Relaxed crystal structures

PbCuBr3 (Cmcm), relaxed in r2SCAN+rVV10:
{"group": "Cmcm", "cell": {"a": 4.107, "b": 13.513, "c": 9.749}, "sites": [["Pb", "4c", 0, 0.7544, 0.25], ["Cu", "4c", 0, 0.4791, 0.25], ["Br", "4c", 0, 0.0747, 0.25], ["Br", "8f", 0, 0.3566, 0.064]]}

Pb2AuBr5 (P21/c), relaxed in r2SCAN+rVV10:
{"group": "P2_1/c", "cell": {"a": 6.767, "b": 7.974, "c": 9.39, "beta": 105.47}, "sites": [["Au", "2b", 0.5, 0, 0], ["Pb", "4e", 0.076, 0.663, 0.1958], ["Br", "2a", 0, 0, 0], ["Br", "4e", 0.3501, 0.1638, 0.7791], ["Br", "4e", 0.244, 0.9193, 0.4367]]}

PbBr3 (P21/c), relaxed in r2SCAN+rVV10:
{"group": "P2_1/c", "cell": {"a": 7.381, "b": 8.242, "c": 8.954, "beta": 109.54}, "sites": [["Br", "2b", 0.5, 0, 0], ["Pb", "4e", 0.0592, 0.6579, 0.2019], ["Br", "2a", 0, 0, 0], ["Br", "4e", 0.3105, 0.1871, 0.7737], ["Br", "4e", 0.2444, 0.9067, 0.4477]]}

PbBr4 (P-1), relaxed in r2SCAN+rVV10:
{"group": "P-1", "cell": {"a": 8.054, "b": 4.645, "c": 9.383, "alpha": 89.26, "beta": 70.74, "gamma": 92.42}, "sites": [["Pb", "2i", 0.2478, 0.234, 0.0416], ["Br", "2i", 0.8217, 0.2491, 0.142], ["Br", "2i", 0.3943, 0.7499, 0.1789], ["Br", "2i", 0.9477, 0.0864, 0.4034], ["Br", "2i", 0.6177, 0.6668, 0.4789]]}

Pb2IBr5 (Pc), relaxed in r2SCAN+rVV10:
{"group": "Pc", "cell": {"a": 6.794, "b": 8.993, "c": 9.263, "beta": 110.84}, "sites": [["Pb", "2a", 0, 0.0837, 0], ["Pb", "2a", 0.2238, 0.3393, 0.4357], ["Br", "2a", 0.0089, 0.2253, 0.6943], ["Br", "2a", 0.2928, 0.3326, 0.1458], ["Br", "2a", 0.408, 0.0559, 0.5111], ["Br", "2a", 0.5783, 0.3014, 0.8601], ["I", "2a", 0.7555, 0.4668, 0.5254], ["Br", "2a", 0.8479, 0.1681, 0.2675]]}

Pb3Br7 (C2/m), relaxed in r2SCAN+rVV10:
{"group": "C2/m", "cell": {"a": 34.368, "b": 4.73, "c": 7.981, "beta": 96.23}, "sites": [["Br", "2a", 0, 0, 0], ["Br", "2d", 0, 0.5, 0.5], ["Br", "4i", 0.0623, 0, 0.8537], ["Pb", "4i", 0.5832, 0, 0.5976], ["Br", "4i", 0.5837, 0, 0.22], ["Br", "4i", 0.1324, 0, 0.5314], ["Pb", "4i", 0.1341, 0, 0.1351], ["Br", "4i", 0.6555, 0, 0.8965], ["Br", "4i", 0.7063, 0, 0.4636], ["Pb", "4i", 0.2244, 0, 0.7212], ["Br", "4i", 0.226, 0, 0.1311]]}

Pb3Br7 (C2/m), relaxed in r2SCAN+rVV10:
{"group": "C2/m", "cell": {"a": 34.432, "b": 4.357, "c": 8.462, "beta": 92.49}, "sites": [["Pb", "4i", 0.1287, 0, 0.3785], ["Pb", "4i", 0.2275, 0, 0.7661], ["Pb", "4i", 0.4346, 0, 0.062], ["Br", "2a", 0, 0, 0], ["Br", "2c", 0, 0, 0.5], ["Br", "4i", 0.0666, 0, 0.6404], ["Br", "4i", 0.1231, 0, 0.996], ["Br", "4i", 0.2198, 0, 0.3582], ["Br", "4i", 0.2934, 0, 0.9982], ["Br", "4i", 0.3442, 0, 0.3896], ["Br", "4i", 0.4302, 0, 0.7176]]}

Pb6HBr13 (C2/m), relaxed in r2SCAN+rVV10:
{"group": "C2/m", "cell": {"a": 31.505, "b": 4.549, "c": 8.242, "beta": 85.28}, "sites": [["Pb", "4i", 0.1234, 0, 0.33], ["Pb", "4i", 0.2221, 0, 0.7756], ["Pb", "4i", 0.4355, 0, 0.1323], ["Br", "2a", 0, 0, 0], ["H", "2c", 0, 0, 0.5], ["Br", "4i", 0.0471, 0, 0.586], ["Br", "4i", 0.122, 0, 0.9301], ["Br", "4i", 0.224, 0, 0.368], ["Br", "4i", 0.2978, 0, 0.9658], ["Br", "4i", 0.3569, 0, 0.426], ["Br", "4i", 0.4341, 0, 0.7664]]}

Pb6HBr13 (C2/m), relaxed in r2SCAN+rVV10:
{"group": "C2/m", "cell": {"a": 33.386, "b": 4.186, "c": 8.891, "beta": 97.5}, "sites": [["Pb", "4i", 0.1217, 0, 0.3801], ["Pb", "4i", 0.2312, 0, 0.7659], ["Pb", "4i", 0.4495, 0, 0.0551], ["H", "2a", 0, 0, 0], ["Br", "2c", 0, 0, 0.5], ["Br", "4i", 0.0683, 0, 0.6588], ["Br", "4i", 0.1134, 0, 1.0233], ["Br", "4i", 0.2147, 0, 0.3463], ["Br", "4i", 0.2966, 0, 1.0179], ["Br", "4i", 0.3427, 0, 0.401], ["Br", "4i", 0.4437, 0, 0.7246]]}

Pb6I3Br11 (C2/m), relaxed in r2SCAN+rVV10:
{"group": "C2/m", "cell": {"a": 35.427, "b": 4.315, "c": 8.962, "beta": 95.81}, "sites": [["Pb", "4i", 0.132, 0, 0.3923], ["Pb", "4i", 0.2321, 0, 0.7711], ["Pb", "4i", 0.4337, 0, 0.0271], ["Br", "2a", 0, 0, 0], ["I", "2c", 0, 0, 0.5], ["I", "4i", 0.074, 0, 0.6692], ["Br", "4i", 0.1243, 0, 0.0384], ["Br", "4i", 0.2188, 0, 0.3468], ["Br", "4i", 0.2932, 0, 1.0142], ["Br", "4i", 0.3355, 0, 0.3953], ["Br", "4i", 0.4277, 0, 0.7002]]}

Pb6I7Br7 (C2/m), relaxed in r2SCAN+rVV10:
{"group": "C2/m", "cell": {"a": 36.564, "b": 4.429, "c": 8.808, "beta": 89.37}, "sites": [["Pb", "4i", 0.1313, 0, 0.3743], ["Pb", "4i", 0.2308, 0, 0.7618], ["Pb", "4i", 0.4349, 0, 0.0355], ["Br", "2a", 0, 0, 0], ["I", "2c", 0, 0, 0.5], ["I", "4i", 0.0696, 0, 0.6505], ["Br", "4i", 0.1188, 0, 0.0011], ["Br", "4i", 0.2224, 0, 0.3677], ["I", "4i", 0.297, 0, 0.9824], ["I", "4i", 0.3411, 0, 0.3874], ["Br", "4i", 0.4243, 0, 0.7071]]}
